Relaxed structures from a DFT study of Mo substituting for Si at the coincidence interface of tetragonal MoSi2(110) with N-terminated wurtzite AlN(000-1)

They can include metastable forms and reference structures, such as a clean host or a free molecule. Learned potentials proposed many of the starting structures, and made any amorphous part.

A periodic cell (Mo28Si53), relaxed in r2SCAN:
81
Lattice="9.6053 0 0 0 9.6053 0 4.8027 4.8027 11.7272" pbc="T T T"
Mo 6.399 3.206 0
Si 1.667 7.94 1.232
Si 4.798 1.611 1.288
Si 8.003 1.603 1.288
Si 1.606 1.654 1.265
Si 1.597 4.808 1.289
Si 4.802 4.803 1.286
Si 7.995 4.808 1.288
Si 4.798 8.008 1.289
Si 7.948 7.997 1.263
Si 3.204 3.214 2.622
Si 6.401 3.204 2.621
Si 9.591 3.2 2.611
Si 3.217 6.388 2.625
Si 6.391 6.4 2.623
Si 9.59 6.428 2.609
Mo 9.724 9.478 2.605
Si 3.178 9.621 2.609
Si 6.405 9.62 2.611
Mo 4.79 1.609 3.914
Mo 7.998 1.607 3.912
Mo 11.204 1.624 3.924
Mo 1.601 4.815 3.91
Mo 4.803 4.802 3.914
Mo 7.996 4.815 3.914
Mo 4.791 8.004 3.91
Mo 7.98 8.005 3.926
Mo 1.634 7.972 3.959
Si 3.214 3.222 5.209
Si 6.395 3.21 5.2
Si 9.6 3.219 5.207
Si 3.231 6.374 5.221
Si 6.382 6.39 5.21
Si 9.602 6.382 5.223
Si 3.223 9.609 5.222
Si 6.385 9.611 5.207
Si 9.592 9.618 5.234
Si 4.805 4.799 6.541
Si 8.001 4.805 6.538
Si 11.201 4.804 6.54
Si 4.801 8.01 6.54
Si 7.996 8.002 6.541
Si 4.8 11.21 6.538
Si 7.997 11.214 6.536
Si 11.209 11.214 6.541
Si 11.21 8.001 6.551
Mo 6.403 3.202 7.818
Mo 9.6 3.204 7.82
Mo 12.803 3.204 7.82
Mo 6.401 6.408 7.82
Mo 9.599 6.405 7.824
Mo 12.806 6.405 7.823
Mo 6.402 9.611 7.82
Mo 9.603 9.607 7.811
Mo 12.805 9.611 7.824
Si 4.799 4.806 9.101
Si 8.002 4.806 9.106
Si 11.201 4.806 9.107
Si 4.799 8.009 9.107
Si 8.001 8.01 9.107
Si 11.204 8.006 9.11
Si 4.799 11.209 9.106
Si 8.004 11.207 9.105
Si 11.201 11.209 9.107
Si 6.404 6.412 10.429
Si 9.6 6.408 10.435
Si 12.798 6.412 10.437
Si 6.398 9.609 10.433
Si 9.609 9.601 10.43
Si 12.802 9.61 10.435
Si 6.402 12.808 10.419
Si 9.602 12.813 10.433
Si 12.799 12.807 10.428
Mo 4.801 4.803 11.726
Mo 8.01 4.809 11.718
Mo 11.182 4.808 11.72
Mo 8.002 8.012 11.725
Mo 14.402 8.029 11.72
Mo 8.008 11.202 11.722
Mo 11.198 11.208 11.725
Mo 14.402 11.201 11.718

A periodic cell (Al36Mo28N36Si53), relaxed in r2SCAN with the first 30 atoms held:
153
Lattice="9.0347 0 0 4.4959 7.8367 0 1.1527 0.6486 26.192" pbc="T T T"
N 10.333 1.207 21.511
N 4.281 1.218 21.628
N 7.326 1.229 21.636
N 5.795 3.817 21.647
N 8.833 3.816 21.558
N 11.825 3.796 21.621
N 13.349 6.432 21.631
N 7.306 6.453 21.562
N 10.301 6.428 21.676
Al 10.304 2.911 22.219
Al 7.253 8.177 22.232
Al 4.296 2.95 22.343
Al 7.338 2.995 22.297
Al 8.756 5.531 22.294
Al 5.85 5.563 22.297
Al 11.84 5.551 22.33
Al 10.307 8.196 22.339
Al 13.354 8.193 22.272
Si 12.154 7.495 24.739
Mo 9.971 0.997 24.803
Si 7.702 2.291 24.816
Si 9.954 3.616 24.793
Mo 7.682 4.904 24.838
Si 5.426 6.222 24.814
Si 9.951 6.218 24.806
Si 7.698 7.517 24.796
Si 3.211 2.314 24.908
Si 5.39 3.575 24.898
Mo 12.213 4.898 24.947
Mo 5.437 1.001 24.951
Si 7.657 4.917 0.842
Si 12.198 7.548 0.821
Si 0.888 0.998 0.877
Si 5.416 1.001 0.88
Mo 7.678 2.314 0.884
Si 5.425 3.625 0.881
Si 9.936 3.626 0.879
Si 3.144 4.923 0.876
Mo 5.41 6.232 0.883
Mo 9.931 6.235 0.91
Si 7.671 7.538 0.883
Mo 3.157 2.311 0.952
Mo 8.815 0.364 3.145
Si 6.564 1.676 3.138
Si 8.793 2.972 3.133
Mo 6.549 4.285 3.15
Si 4.299 5.6 3.13
Si 8.813 5.597 3.132
Si 6.532 6.889 3.135
Si 11.047 6.892 3.125
Mo 4.3 0.367 3.168
Si 2.045 1.676 3.156
Si 4.286 2.974 3.154
Mo 11.065 4.284 3.158
Si 0.904 1.023 5.397
Si 5.414 1.026 5.425
Mo 3.168 2.344 5.42
Mo 7.686 2.329 5.402
Si 5.436 3.647 5.403
Si 9.946 3.646 5.375
Si 3.156 4.943 5.379
Si 7.666 4.942 5.41
Mo 5.42 6.262 5.399
Mo 9.936 6.252 5.404
Si 7.686 7.572 5.405
Si 12.196 7.569 5.388
Mo 8.827 0.382 7.648
Si 8.809 2.998 7.635
Mo 6.563 4.305 7.625
Mo 11.058 4.318 7.637
Si 4.332 5.617 7.612
Si 11.049 6.925 7.642
Mo 4.313 0.39 7.685
Si 2.061 1.694 7.66
Si 6.573 1.708 7.69
Si 4.337 2.995 7.74
Si 8.799 5.644 7.653
Si 6.544 6.924 7.681
Si 3.325 4.796 9.667
Si 9.913 3.799 9.807
Si 0.949 1.015 9.875
Mo 3.175 2.323 9.911
Mo 7.76 2.36 9.856
Si 7.655 4.996 9.853
Mo 5.384 6.252 9.869
Si 12.16 7.55 9.868
Si 5.451 1.125 9.965
Mo 9.861 6.343 9.95
Si 7.679 7.548 10.134
Mo 5.57 3.696 10.657
Mo 10.21 2.713 11.936
Mo 11.868 5.642 11.918
Mo 13.286 8.132 12.029
Si 2.297 0.38 12.229
Si 9.413 5.118 12.227
Si 10.761 7.846 12.235
Si 7.543 2.65 12.307
Si 3.774 3.254 12.311
Si 5.323 5.66 12.333
N 8.812 5.484 13.935
N 4.21 2.906 14.021
N 5.768 5.511 14.042
N 7.267 8.105 13.971
N 10.254 8.104 13.967
N 7.259 2.882 14.053
N 10.288 2.873 14.131
N 11.803 5.498 14.155
N 13.285 8.115 14.185
Al 4.266 1.155 14.609
Al 5.744 3.758 14.642
Al 7.312 6.36 14.605
Al 7.28 1.13 14.704
Al 1.252 1.154 14.709
Al 8.798 3.749 14.676
Al 2.711 3.783 14.739
Al 4.237 6.386 14.739
Al 10.301 6.365 14.673
N 4.288 1.17 16.5
N 5.771 3.779 16.522
N 7.29 6.385 16.495
N 1.279 1.159 16.586
N 7.27 1.17 16.575
N 2.768 3.784 16.606
N 8.776 3.789 16.554
N 4.272 6.384 16.61
N 10.283 6.404 16.558
Al 4.275 2.906 17.202
Al 7.272 2.915 17.203
Al 10.294 2.911 17.195
Al 5.784 5.518 17.196
Al 8.788 5.529 17.198
Al 11.791 5.528 17.234
Al 7.288 8.128 17.171
Al 10.27 8.136 17.224
Al 13.289 8.133 17.206
N 7.299 8.149 19.042
N 4.291 2.924 19.083
N 7.286 2.93 19.082
N 10.308 2.933 19.061
N 5.79 5.532 19.079
N 8.802 5.546 19.071
N 11.8 5.545 19.119
N 13.29 8.148 19.081
N 10.289 8.15 19.109
Al 1.283 1.185 19.653
Al 4.287 1.191 19.744
Al 2.779 3.794 19.733
Al 5.787 3.799 19.749
Al 8.804 3.802 19.697
Al 4.285 6.413 19.744
Al 7.295 6.418 19.701
Al 7.304 1.194 19.75
Al 10.295 6.413 19.78

A periodic cell (Al36Mo28N36Si53), relaxed in r2SCAN with the first 30 atoms held:
153
Lattice="9.0347 0 0 4.4959 7.8367 0 1.1527 0.6486 26.192" pbc="T T T"
N 10.333 1.207 21.511
N 4.281 1.218 21.628
N 7.326 1.229 21.636
N 5.795 3.817 21.647
N 8.833 3.816 21.558
N 11.825 3.796 21.621
N 13.349 6.432 21.631
N 7.306 6.453 21.562
N 10.301 6.428 21.676
Al 10.304 2.911 22.219
Al 7.253 8.177 22.232
Al 4.296 2.95 22.343
Al 7.338 2.995 22.297
Al 8.756 5.531 22.294
Al 5.85 5.563 22.297
Al 11.84 5.551 22.33
Al 10.307 8.196 22.339
Al 13.354 8.193 22.272
Si 12.154 7.495 24.739
Mo 9.971 0.997 24.803
Si 7.702 2.291 24.816
Si 9.954 3.616 24.793
Mo 7.682 4.904 24.838
Si 5.426 6.222 24.814
Si 9.951 6.218 24.806
Si 7.698 7.517 24.796
Si 3.211 2.314 24.908
Si 5.39 3.575 24.898
Mo 12.213 4.898 24.947
Mo 5.437 1.001 24.951
Si 7.649 4.892 0.843
Si 12.189 7.521 0.819
Si 0.88 0.97 0.876
Si 5.407 0.973 0.882
Mo 7.669 2.287 0.883
Si 5.418 3.599 0.879
Si 9.928 3.599 0.875
Si 3.136 4.897 0.878
Mo 5.4 6.205 0.883
Mo 9.921 6.208 0.909
Si 7.663 7.512 0.879
Mo 3.147 2.284 0.95
Mo 8.798 0.312 3.143
Si 2.027 1.621 3.146
Si 6.549 1.624 3.129
Si 8.778 2.92 3.132
Mo 6.534 4.234 3.148
Si 4.284 5.549 3.128
Si 8.798 5.546 3.129
Si 6.517 6.837 3.14
Si 11.03 6.838 3.132
Mo 4.283 0.313 3.166
Si 4.272 2.922 3.155
Mo 11.049 4.232 3.156
Si 0.881 0.943 5.387
Si 5.395 0.942 5.4
Mo 3.144 2.262 5.406
Mo 7.659 2.252 5.396
Si 5.416 3.573 5.412
Si 9.923 3.572 5.377
Si 3.134 4.87 5.371
Si 7.646 4.869 5.397
Mo 5.394 6.185 5.399
Mo 9.912 6.17 5.412
Si 7.667 7.487 5.425
Si 12.173 7.489 5.394
Mo 8.79 0.293 7.646
Si 2.032 1.586 7.642
Si 8.746 2.892 7.603
Mo 6.52 4.208 7.624
Mo 11.06 4.193 7.631
Si 4.272 5.514 7.633
Mo 4.27 0.286 7.678
Si 6.535 1.588 7.685
Si 4.285 2.867 7.655
Si 8.746 5.515 7.73
Si 6.506 6.805 7.683
Si 11.017 6.82 7.656
Si 9.752 3.708 9.648
Si 3.16 4.716 9.806
Mo 5.327 6.151 9.849
Si 0.917 0.965 9.868
Mo 7.699 2.264 9.869
Si 5.434 3.518 9.854
Mo 9.897 6.176 9.897
Si 7.632 7.384 9.937
Si 12.124 7.499 9.875
Mo 3.222 2.165 9.954
Si 5.405 0.959 10.187
Mo 7.532 4.82 10.658
Mo 10.264 2.911 11.912
Mo 11.918 5.81 11.936
Mo 8.831 0.389 12.027
Si 2.321 0.681 12.203
Si 3.718 3.411 12.195
Si 9.347 5.283 12.337
Si 5.549 5.855 12.292
Si 10.794 8.107 12.272
Si 7.789 2.823 12.351
N 2.845 0.415 13.93
N 4.295 3.035 13.907
N 5.838 0.408 14.014
N 5.837 5.636 14.034
N 8.894 5.615 14.048
N 7.339 3.006 14.064
N 11.866 5.641 14.132
N 8.861 0.396 14.185
N 10.342 3.02 14.154
Al 4.328 1.301 14.587
Al 5.808 3.878 14.615
Al 7.369 6.504 14.607
Al 1.32 1.288 14.695
Al 7.36 1.255 14.724
Al 2.793 3.909 14.694
Al 8.862 3.875 14.744
Al 4.309 6.503 14.728
Al 10.384 6.504 14.719
N 4.334 1.265 16.488
N 5.817 3.864 16.504
N 7.335 6.482 16.498
N 1.328 1.249 16.578
N 7.323 1.26 16.589
N 2.825 3.876 16.578
N 8.82 3.875 16.599
N 4.322 6.471 16.602
N 10.338 6.495 16.588
Al 4.321 2.994 17.195
Al 7.311 2.998 17.215
Al 10.352 2.996 17.192
Al 5.83 5.601 17.188
Al 8.831 5.621 17.211
Al 11.846 5.609 17.237
Al 7.334 8.219 17.169
Al 10.316 8.229 17.228
Al 13.34 8.216 17.205
N 7.326 8.197 19.041
N 4.316 2.972 19.078
N 7.308 2.977 19.09
N 10.339 2.981 19.06
N 5.816 5.577 19.073
N 8.827 5.597 19.08
N 11.828 5.59 19.121
N 10.313 8.201 19.112
N 13.319 8.195 19.08
Al 1.309 1.23 19.653
Al 4.31 1.236 19.745
Al 2.805 3.838 19.735
Al 8.83 3.846 19.695
Al 4.311 6.456 19.743
Al 7.317 6.462 19.701
Al 7.329 1.237 19.751
Al 5.809 3.843 19.751
Al 10.32 6.458 19.78

A periodic cell (Al36Mo28N36Si53), relaxed in r2SCAN with the first 30 atoms held:
153
Lattice="9.0347 0 0 4.4959 7.8367 0 1.1527 0.6486 26.192" pbc="T T T"
N 10.333 1.207 21.511
N 4.281 1.218 21.628
N 7.326 1.229 21.636
N 5.795 3.817 21.647
N 8.833 3.816 21.558
N 11.825 3.796 21.621
N 13.349 6.432 21.631
N 7.306 6.453 21.562
N 10.301 6.428 21.676
Al 10.304 2.911 22.219
Al 7.253 8.177 22.232
Al 4.296 2.95 22.343
Al 7.338 2.995 22.297
Al 8.756 5.531 22.294
Al 5.85 5.563 22.297
Al 11.84 5.551 22.33
Al 10.307 8.196 22.339
Al 13.354 8.193 22.272
Si 12.154 7.495 24.739
Mo 9.971 0.997 24.803
Si 7.702 2.291 24.816
Si 9.954 3.616 24.793
Mo 7.682 4.904 24.838
Si 5.426 6.222 24.814
Si 9.951 6.218 24.806
Si 7.698 7.517 24.796
Si 3.211 2.314 24.908
Si 5.39 3.575 24.898
Mo 12.213 4.898 24.947
Mo 5.437 1.001 24.951
Si 7.657 4.905 0.842
Si 12.198 7.536 0.82
Si 0.887 0.985 0.876
Si 5.416 0.988 0.88
Mo 7.678 2.302 0.884
Si 5.426 3.614 0.879
Si 9.936 3.614 0.877
Si 3.144 4.911 0.876
Mo 5.409 6.22 0.884
Mo 9.93 6.223 0.912
Si 7.671 7.526 0.88
Mo 3.156 2.299 0.953
Mo 8.814 0.341 3.145
Si 2.044 1.651 3.148
Si 6.567 1.653 3.134
Si 8.793 2.947 3.134
Si 4.3 5.577 3.131
Si 8.814 5.574 3.13
Si 6.53 6.864 3.138
Si 11.047 6.867 3.126
Mo 4.3 0.342 3.168
Si 4.287 2.951 3.152
Mo 6.551 4.262 3.15
Mo 11.066 4.261 3.161
Si 0.899 0.986 5.391
Si 5.421 0.989 5.397
Mo 3.17 2.31 5.413
Mo 7.685 2.291 5.407
Si 5.443 3.616 5.41
Si 9.948 3.612 5.381
Si 3.156 4.911 5.38
Si 7.664 4.905 5.399
Mo 5.414 6.226 5.402
Mo 9.935 6.211 5.413
Si 7.688 7.534 5.414
Si 12.195 7.531 5.396
Si 2.06 1.648 7.63
Si 8.789 2.953 7.639
Si 4.317 5.58 7.644
Mo 4.305 0.34 7.665
Mo 8.824 0.34 7.668
Si 6.567 1.647 7.695
Si 4.321 2.933 7.672
Mo 6.553 4.265 7.651
Mo 11.073 4.264 7.651
Si 8.796 5.583 7.667
Si 6.536 6.868 7.675
Si 11.044 6.875 7.654
Si 0.946 1.049 9.826
Si 9.887 3.714 9.759
Si 3.258 4.799 9.775
Mo 3.22 2.291 9.875
Mo 7.726 2.334 9.887
Mo 5.44 6.192 9.923
Mo 9.896 6.238 9.915
Si 7.72 7.471 9.861
Si 12.13 7.541 9.886
Si 5.471 3.587 9.968
Si 7.648 4.928 10.031
Si 5.393 1.049 10.185
Mo 2.284 0.392 12.027
Mo 10.304 2.78 11.985
Mo 11.86 5.761 11.962
Mo 8.831 0.348 12.073
Si 3.713 3.32 12.211
Si 7.813 2.668 12.323
Si 9.376 5.161 12.259
Si 5.319 5.857 12.325
Si 10.716 8 12.266
N 4.256 2.956 13.929
N 7.283 2.952 14.002
N 5.775 5.543 14.014
N 8.815 5.543 13.965
N 7.25 8.153 14
N 10.257 8.173 14.006
N 10.315 2.94 14.164
N 11.804 5.569 14.159
N 13.277 8.177 14.204
Al 4.252 1.219 14.597
Al 5.76 3.801 14.616
Al 7.305 6.411 14.611
Al 1.263 1.209 14.717
Al 7.276 1.202 14.712
Al 2.758 3.84 14.709
Al 8.815 3.812 14.698
Al 4.247 6.436 14.742
Al 10.304 6.427 14.692
N 4.29 1.215 16.496
N 5.782 3.812 16.501
N 7.293 6.417 16.503
N 1.28 1.2 16.593
N 7.275 1.216 16.579
N 2.791 3.825 16.587
N 8.784 3.826 16.566
N 4.284 6.423 16.608
N 10.289 6.443 16.572
Al 4.287 2.943 17.2
Al 7.279 2.954 17.21
Al 10.312 2.951 17.189
Al 5.791 5.549 17.196
Al 8.792 5.566 17.207
Al 11.801 5.564 17.231
Al 7.292 8.164 17.166
Al 10.272 8.178 17.224
Al 13.294 8.172 17.208
N 7.303 8.168 19.04
N 4.297 2.945 19.08
N 7.29 2.952 19.085
N 10.316 2.957 19.057
N 5.793 5.549 19.077
N 8.806 5.567 19.077
N 11.805 5.564 19.117
N 10.292 8.172 19.108
N 13.293 8.169 19.082
Al 1.288 1.206 19.651
Al 4.289 1.21 19.744
Al 2.785 3.814 19.733
Al 8.811 3.821 19.697
Al 4.289 6.432 19.744
Al 7.298 6.437 19.701
Al 7.307 1.213 19.752
Al 5.79 3.817 19.753
Al 10.3 6.432 19.779

A periodic cell (Al36Mo28N36Si53), relaxed in r2SCAN with the first 30 atoms held:
153
Lattice="9.0347 0 0 4.4959 7.8367 0 1.1527 0.6486 26.192" pbc="T T T"
N 10.333 1.207 21.511
N 4.281 1.218 21.628
N 7.326 1.229 21.636
N 5.795 3.817 21.647
N 8.833 3.816 21.558
N 11.825 3.796 21.621
N 13.349 6.432 21.631
N 7.306 6.453 21.562
N 10.301 6.428 21.676
Al 10.304 2.911 22.219
Al 7.253 8.177 22.232
Al 4.296 2.95 22.343
Al 7.338 2.995 22.297
Al 8.756 5.531 22.294
Al 5.85 5.563 22.297
Al 11.84 5.551 22.33
Al 10.307 8.196 22.339
Al 13.354 8.193 22.272
Si 12.154 7.495 24.739
Mo 9.971 0.997 24.803
Si 7.702 2.291 24.816
Si 9.954 3.616 24.793
Mo 7.682 4.904 24.838
Si 5.426 6.222 24.814
Si 9.951 6.218 24.806
Si 7.698 7.517 24.796
Si 3.211 2.314 24.908
Si 5.39 3.575 24.898
Mo 12.213 4.898 24.947
Mo 5.437 1.001 24.951
Si 7.647 4.904 0.842
Si 12.189 7.535 0.821
Si 0.879 0.984 0.876
Si 5.407 0.987 0.88
Mo 7.668 2.301 0.886
Si 5.417 3.613 0.881
Si 9.927 3.613 0.877
Si 3.134 4.91 0.877
Mo 5.4 6.219 0.885
Mo 9.921 6.221 0.913
Si 7.662 7.525 0.88
Mo 3.147 2.298 0.954
Mo 8.797 0.338 3.147
Si 2.026 1.65 3.149
Si 6.549 1.652 3.136
Si 8.775 2.946 3.137
Si 4.282 5.575 3.132
Si 8.795 5.571 3.13
Si 6.512 6.862 3.138
Si 11.029 6.865 3.127
Mo 4.282 0.341 3.17
Si 4.269 2.948 3.155
Mo 6.531 4.26 3.153
Mo 11.047 4.258 3.163
Si 0.879 0.986 5.398
Si 5.391 0.983 5.415
Mo 3.144 2.306 5.422
Mo 7.663 2.291 5.405
Si 5.416 3.614 5.404
Si 9.921 3.608 5.382
Si 3.129 4.907 5.382
Si 7.636 4.902 5.412
Mo 5.392 6.227 5.41
Mo 9.907 6.209 5.411
Si 7.659 7.528 5.399
Si 12.174 7.531 5.39
Si 8.759 2.936 7.647
Si 4.29 5.562 7.641
Si 11.017 6.868 7.628
Mo 4.276 0.341 7.674
Mo 8.791 0.343 7.669
Si 2.032 1.642 7.658
Si 6.541 1.652 7.684
Si 4.285 2.935 7.679
Mo 6.528 4.252 7.655
Mo 11.04 4.251 7.654
Si 8.759 5.583 7.67
Si 6.51 6.871 7.69
Si 9.816 3.72 9.778
Si 3.189 4.803 9.761
Si 12.133 7.47 9.821
Si 0.94 0.977 9.886
Si 5.362 1.043 9.873
Mo 3.173 2.273 9.923
Mo 7.64 2.323 9.939
Mo 5.352 6.186 9.879
Mo 9.859 6.223 9.878
Si 7.607 4.93 9.954
Si 5.431 3.586 10.1
Si 7.684 7.464 10.148
Mo 10.279 2.769 11.958
Mo 11.82 5.755 11.992
Mo 10.813 8.108 12.045
Mo 8.795 0.322 12.072
Si 2.381 0.519 12.23
Si 3.793 3.39 12.223
Si 9.41 5.209 12.242
Si 7.795 2.646 12.349
Si 5.278 5.783 12.29
N 4.293 2.977 13.94
N 2.843 0.347 13.971
N 5.849 0.368 14.022
N 7.335 2.969 14.037
N 5.822 5.554 13.969
N 8.847 5.559 13.954
N 10.345 2.938 14.157
N 11.838 5.567 14.163
N 13.369 8.16 14.202
Al 4.335 1.239 14.607
Al 5.807 3.815 14.621
Al 7.345 6.43 14.586
Al 1.328 1.219 14.724
Al 7.359 1.204 14.716
Al 2.784 3.837 14.714
Al 8.862 3.83 14.697
Al 4.297 6.429 14.738
Al 10.343 6.454 14.67
N 4.328 1.226 16.501
N 5.816 3.825 16.504
N 7.321 6.432 16.481
N 1.324 1.205 16.595
N 7.327 1.224 16.583
N 2.82 3.83 16.589
N 8.82 3.84 16.566
N 4.316 6.424 16.604
N 10.32 6.453 16.56
Al 4.318 2.954 17.202
Al 7.315 2.963 17.208
Al 10.341 2.958 17.192
Al 5.824 5.558 17.195
Al 8.823 5.58 17.198
Al 11.827 5.571 17.227
Al 7.332 8.172 17.171
Al 10.315 8.187 17.216
Al 13.335 8.174 17.209
N 7.324 8.172 19.041
N 4.315 2.95 19.082
N 7.308 2.957 19.084
N 10.334 2.96 19.059
N 5.812 5.554 19.076
N 8.822 5.574 19.071
N 11.822 5.569 19.114
N 10.313 8.178 19.104
N 13.315 8.171 19.082
Al 1.307 1.209 19.653
Al 4.309 1.214 19.743
Al 7.326 1.217 19.749
Al 2.801 3.818 19.734
Al 8.827 3.827 19.696
Al 4.305 6.434 19.744
Al 7.315 6.441 19.703
Al 5.808 3.822 19.753
Al 10.316 6.438 19.777

A periodic cell (Al36Mo28N36Si53), relaxed in r2SCAN with the first 30 atoms held:
153
Lattice="9.0347 0 0 4.4959 7.8367 0 1.1527 0.6486 26.192" pbc="T T T"
N 10.333 1.207 21.511
N 4.281 1.218 21.628
N 7.326 1.229 21.636
N 5.795 3.817 21.647
N 8.833 3.816 21.558
N 11.825 3.796 21.621
N 13.349 6.432 21.631
N 7.306 6.453 21.562
N 10.301 6.428 21.676
Al 10.304 2.911 22.219
Al 7.253 8.177 22.232
Al 4.296 2.95 22.343
Al 7.338 2.995 22.297
Al 8.756 5.531 22.294
Al 5.85 5.563 22.297
Al 11.84 5.551 22.33
Al 10.307 8.196 22.339
Al 13.354 8.193 22.272
Si 12.154 7.495 24.739
Mo 9.971 0.997 24.803
Si 7.702 2.291 24.816
Si 9.954 3.616 24.793
Mo 7.682 4.904 24.838
Si 5.426 6.222 24.814
Si 9.951 6.218 24.806
Si 7.698 7.517 24.796
Si 3.211 2.314 24.908
Si 5.39 3.575 24.898
Mo 12.213 4.898 24.947
Mo 5.437 1.001 24.951
Si 7.647 4.931 0.839
Si 12.188 7.561 0.819
Si 0.877 1.011 0.874
Si 5.406 1.015 0.878
Mo 3.147 2.324 0.949
Mo 7.667 2.327 0.881
Si 5.416 3.64 0.876
Si 9.925 3.639 0.875
Si 3.134 4.937 0.872
Mo 5.4 6.246 0.88
Mo 9.922 6.248 0.908
Si 7.661 7.552 0.88
Mo 8.794 0.392 3.14
Si 2.022 1.701 3.144
Si 6.545 1.703 3.132
Si 4.267 3 3.147
Si 8.771 2.996 3.131
Mo 6.531 4.313 3.142
Si 4.281 5.629 3.123
Si 8.795 5.627 3.124
Si 6.513 6.918 3.131
Si 11.027 6.92 3.122
Mo 4.281 0.394 3.165
Mo 11.045 4.31 3.153
Si 0.872 1.062 5.392
Si 5.389 1.062 5.418
Mo 3.137 2.384 5.405
Mo 7.656 2.37 5.398
Si 5.417 3.689 5.388
Si 9.914 3.685 5.366
Si 3.123 4.987 5.361
Si 7.644 4.989 5.378
Mo 5.392 6.304 5.389
Mo 9.906 6.291 5.407
Si 7.661 7.614 5.415
Si 12.166 7.612 5.389
Si 4.272 3.019 7.627
Si 8.76 3.05 7.613
Mo 6.532 4.37 7.615
Mo 11.014 4.355 7.621
Si 4.283 5.68 7.582
Mo 8.793 0.44 7.659
Mo 4.279 0.451 7.678
Si 2.019 1.744 7.658
Si 6.51 1.726 7.728
Si 8.764 5.697 7.682
Si 6.517 6.98 7.679
Si 10.999 6.988 7.659
Si 3.169 4.973 9.633
Si 5.427 3.749 9.778
Si 9.821 3.852 9.808
Si 0.899 1.04 9.879
Mo 7.639 2.448 9.87
Mo 3.079 2.451 9.899
Mo 5.347 6.261 9.857
Mo 9.862 6.363 9.94
Si 12.072 7.614 9.883
Si 7.609 5.062 10.005
Si 7.709 7.633 10.118
Mo 5.391 1.358 10.59
Mo 10.196 2.689 11.905
Mo 11.905 5.562 11.951
Mo 13.302 8.081 12.052
Si 2.299 0.344 12.242
Si 4.011 3.117 12.243
Si 9.435 5.098 12.227
Si 7.633 2.415 12.335
Si 5.31 5.771 12.295
Si 10.719 7.772 12.369
N 4.278 2.843 14.005
N 7.284 2.822 14.027
N 8.858 5.441 13.951
N 5.829 5.455 13.976
N 7.309 8.07 13.972
N 10.332 2.821 14.105
N 10.323 8.018 14.101
N 11.85 5.425 14.16
N 13.326 8.065 14.22
Al 4.317 1.096 14.626
Al 5.789 3.719 14.638
Al 7.353 6.319 14.594
Al 1.296 1.11 14.717
Al 2.768 3.71 14.714
Al 8.835 3.698 14.654
Al 4.286 6.327 14.729
Al 10.353 6.279 14.732
Al 7.327 1.076 14.754
N 4.319 1.133 16.515
N 5.805 3.746 16.515
N 8.804 3.749 16.539
N 7.319 6.349 16.488
N 1.31 1.125 16.591
N 7.305 1.139 16.609
N 2.803 3.738 16.59
N 4.306 6.341 16.604
N 10.319 6.352 16.597
Al 4.307 2.87 17.203
Al 7.303 2.885 17.211
Al 10.323 2.878 17.19
Al 5.816 5.484 17.198
Al 8.811 5.486 17.203
Al 11.831 5.479 17.241
Al 7.317 8.093 17.176
Al 10.3 8.097 17.236
Al 13.323 8.093 17.211
N 7.316 8.128 19.045
N 4.31 2.905 19.083
N 7.302 2.913 19.086
N 10.324 2.916 19.058
N 5.808 5.511 19.079
N 8.815 5.524 19.074
N 11.821 5.52 19.123
N 10.305 8.129 19.117
N 13.309 8.126 19.084
Al 1.299 1.167 19.654
Al 4.303 1.172 19.746
Al 2.796 3.773 19.736
Al 8.82 3.783 19.7
Al 4.302 6.393 19.748
Al 7.31 6.399 19.704
Al 7.32 1.175 19.751
Al 5.802 3.781 19.753
Al 10.311 6.391 19.78
